Relaxed crystal structures

TbAgPd6O8 (Pm-3), relaxed in r2SCAN:
{"group": "Pm-3", "cell": {"a": 5.78}, "sites": [["Ag", "1a", 0, 0, 0], ["Tb", "1b", 0.5, 0.5, 0.5], ["Pd", "6f", 0.2493, 0, 0.5], ["O", "8i", 0.2607, 0.2607, 0.2607]]}

Ag2O3 (Fdd2), relaxed in r2SCAN:
{"group": "Fdd2", "cell": {"a": 10.494, "b": 12.9, "c": 3.697}, "sites": [["Ag", "16b", 0.1175, 0.2035, 0], ["O", "8a", 0, 0, 0.0864], ["O", "16b", 0.0172, 0.3323, 0.1196]]}

AgO (P21/c), relaxed in r2SCAN:
{"group": "P2_1/c", "cell": {"a": 5.8, "b": 3.532, "c": 5.534, "beta": 107.3}, "sites": [["Ag", "2a", 0, 0, 0], ["Ag", "2d", 0.5, 0, 0.5], ["O", "4e", 0.2069, 0.1677, 0.7806]]}

Tb2PdO4 (Cmce), relaxed in r2SCAN:
{"group": "Cmce", "cell": {"a": 12.02, "b": 5.567, "c": 5.563}, "sites": [["Tb", "8d", 0.342, 0, 0], ["Pd", "4a", 0, 0, 0], ["O", "8e", 0.25, 0.2403, 0.25], ["O", "8f", 0, 0.1812, 0.6812]]}

Tb2PdO4 (P21/c), relaxed in r2SCAN:
{"group": "P2_1/c", "cell": {"a": 6.46, "b": 5.55, "c": 5.574, "beta": 111.72}, "sites": [["Tb", "4e", 0.6843, -0.0081, 0.3299], ["Pd", "2a", 0, 0, 0], ["O", "4e", 0.5108, 0.2501, 0.4962], ["O", "4e", -0.0177, 0.6817, 0.1747]]}

TbAgO2 (R-3m), relaxed in r2SCAN:
{"group": "R-3m", "cell": {"a": 3.529, "c": 18.62}, "sites": [["Ag", "3a", 0, 0, 0], ["Tb", "3b", 0, 0, 0.5], ["O", "6c", 0, 0, 0.1104]]}

Ag4O3 (I41/amd), relaxed in r2SCAN:
{"group": "I4_1/amd", "origin": 2, "cell": {"a": 6.42, "c": 10.927}, "sites": [["Ag", "8c", 0, 0, 0], ["Ag", "8d", 0, 0, 0.5], ["O", "4a", 0, 0.75, 0.125], ["O", "8e", 0, 0.25, 0.1305]]}

Tb2O3 (C2/m), relaxed in r2SCAN:
{"group": "C2/m", "cell": {"a": 13.991, "b": 3.514, "c": 8.655, "beta": 100.11}, "sites": [["Tb", "4i", 0.135, 0, 0.4878], ["Tb", "4i", 0.1906, 0, 0.1373], ["Tb", "4i", 0.4668, 0, 0.1873], ["O", "2a", 0, 0, 0], ["O", "4i", 0.0284, 0, 0.6563], ["O", "4i", 0.2948, 0, 0.3757], ["O", "4i", 0.3251, 0, 0.0295], ["O", "4i", 0.372, 0, 0.7169]]}
